Relaxed surfaces of GaO (P-6m2)

Miller indices refer to the conventional cell with roughly a = 3.1 Å, c = 12.7 Å. A slab's termination, or an adsorbate's site, needn't be the most stable one. Unless it was free, the lattice is the bulk crystal's, which may come from another functional.

A (0001) slab (4 Ga and 4 O atoms), relaxed in r2SCAN+rVV10 with the first 4 atoms held:
8
Lattice="3.1005 0 0 -1.5503 2.6851 0 0 0 24.3144" pbc="T T F"
Ga 0 1.79 10.183
O 0 0 10.905
O 1.55 0.895 13.415
Ga 0 0 14.134
O 0 0 7.019
Ga 0 1.79 7.712
Ga 0 0 16.605
O 1.55 0.895 17.299

A (0001) slab (8 Ga and 8 O atoms), relaxed in r2SCAN+rVV10 with the first 8 atoms held:
16
Lattice="3.1005 0 0 -1.5503 2.6851 0 0 0 37.1981" pbc="T T F"
O 1.55 0.895 13.415
Ga 0 0 14.134
Ga 0 0 16.625
O 1.55 0.895 17.344
O 0 0 19.854
Ga 0 1.79 20.576
Ga 0 1.79 23.066
O 0 0 23.789
O 0 0 7.138
Ga 0 1.79 7.832
Ga 0 1.79 10.304
O 0 0 10.994
O 1.55 0.895 26.204
Ga 0 0 26.889
Ga 0 0 29.362
O 1.55 0.895 30.056
